Relaxed structures: Zn0.375Cd0.625Se/Zn0.25Cd0.6875Mg0.0625S0.875Te0.125 on InP(001)

Each layer is strained to the substrate's lattice, and an alloy is one quasirandom cell.

Bulk Zn0.25Cd0.6875Mg0.0625S0.875Te0.125, strained in its (001) plane (11 Cd, 1 Mg, 14 S, 2 Te and 4 Zn atoms), relaxed in r2SCAN+rVV10:
32
Lattice="8.3226 0 0 0 8.3226 0 0 0 11.3876" pbc="T T T"
Cd 0.062 4.19 0.704
Zn 0.073 8.282 0.723
Cd 4.065 4.181 0.809
Cd 4.072 8.293 0.766
S 6.374 8.258 1.934
S 6.263 4.209 2.037
S 1.929 8.3 2.2
S 2.018 4.183 2.315
Cd 6.43 2.056 3.316
Zn 1.913 2.052 3.429
Zn 2.014 6.268 3.532
Cd 6.256 6.251 3.494
Te 4.107 2.115 4.829
S 4.041 6.207 4.77
S 0.096 2.077 4.903
S 0.078 6.27 4.878
Mg 8.209 0 6.202
Cd 0.043 4.193 6.377
Cd 4.279 8.158 6.365
Cd 4.104 4.328 6.522
S 6.354 8.285 7.793
S 6.279 4.182 7.866
Te 2.012 8.216 7.898
S 2.027 4.31 8.008
Cd 6.283 2.045 9.289
Cd 2.079 2.194 9.4
Cd 6.295 6.259 9.356
Zn 2.057 6.152 9.45
S 4.063 6.216 10.663
S 4.2 2.093 10.764
S 0.122 6.344 10.758
S 8.321 1.963 10.85

A superlattice of the two layers (31 Cd, 1 Mg, 21 S, 24 Se, 3 Te and 16 Zn atoms), relaxed in r2SCAN:
96
Lattice="8.3226 0 0 0 8.3226 0 0 0 35.1238" pbc="T T T"
Zn 0.069 0.03 0.684
Cd 0.056 4.111 0.68
Cd 4.129 4.242 0.787
Cd 4.135 8.214 0.871
Se 6.419 0.09 2.187
Se 1.934 0.094 2.291
Se 6.283 4.063 2.3
Se 2.061 4.058 2.395
Zn 6.296 2.043 3.716
Cd 6.339 6.276 3.732
Zn 2.052 2.043 3.786
Cd 2.014 6.273 3.803
Se 4.191 1.951 5.059
Se 8.317 2.074 5.199
Se 4.195 6.342 5.251
Se 8.314 6.227 5.443
Zn 0.005 0.047 6.649
Zn 4.185 0.033 6.617
Cd 4.174 4.093 6.631
Zn 8.321 4.09 6.666
Se 2.1 0.021 7.968
Se 6.248 0.021 7.981
Se 1.975 4.152 8.103
Se 6.359 4.155 8.114
Cd 2.038 2.038 9.661
Cd 6.289 2.04 9.66
Cd 2.038 6.297 9.66
Cd 6.29 6.297 9.663
Se 4.166 2.103 11.183
Se 4.165 6.231 11.232
Se 8.32 1.964 11.32
Se 8.322 6.374 11.369
Cd 4.176 0.034 12.792
Zn 8.303 0.038 12.829
Cd 4.176 4.135 12.848
Cd 8.307 4.144 12.803
Se 1.98 0.129 14.254
Se 6.337 0.117 14.312
Se 2.062 4.055 14.416
Se 6.259 4.063 14.465
Zn 2.043 2.036 15.814
Cd 2.066 6.309 15.769
Zn 6.276 2.042 15.869
Cd 6.261 6.302 15.865
Se 4.129 2.048 17.146
Se 0.027 1.952 17.257
Se 4.123 6.267 17.381
Se 0.042 6.387 17.423
Cd 0.067 4.134 18.745
Cd 4.035 4.086 18.849
Zn 0.036 0.034 18.852
Cd 4.071 0.076 18.91
S 6.363 0.023 20.088
S 6.248 4.174 20.091
S 1.904 0.021 20.317
S 2.001 4.167 20.398
Cd 6.42 2.113 21.512
Cd 6.243 6.24 21.533
Zn 1.883 2.072 21.567
Zn 2 6.269 21.626
S 4.038 6.216 22.857
Te 4.074 2.129 22.974
S 0.055 6.274 22.967
S 0.094 2.089 23.069
Mg 8.201 8.312 24.322
Cd 0.041 4.224 24.515
Cd 4.266 8.153 24.482
Cd 4.095 4.354 24.641
S 6.344 8.289 25.915
S 6.268 4.185 25.989
Te 2.004 8.211 26.037
S 2.029 4.311 26.142
Cd 6.276 2.049 27.424
Cd 2.081 2.196 27.548
Cd 6.279 6.259 27.479
Zn 2.058 6.144 27.594
S 4.063 6.189 28.814
S 4.203 2.11 28.929
S 0.109 6.313 28.878
S 8.312 1.965 28.999
Zn 0.07 8.248 30.222
Cd 0.03 4.191 30.264
Cd 4.076 8.281 30.281
Cd 4.088 4.185 30.405
S 6.381 8.209 31.44
S 6.274 4.228 31.684
S 1.92 8.259 31.695
S 1.993 4.185 31.879
Cd 6.473 1.986 32.834
Zn 1.898 2.004 32.916
Zn 2.001 6.277 33.104
Cd 6.282 6.31 33.131
Te 4.106 2.03 34.265
S 0.122 1.943 34.427
S 4.02 6.259 34.364
S 0.116 6.36 34.534
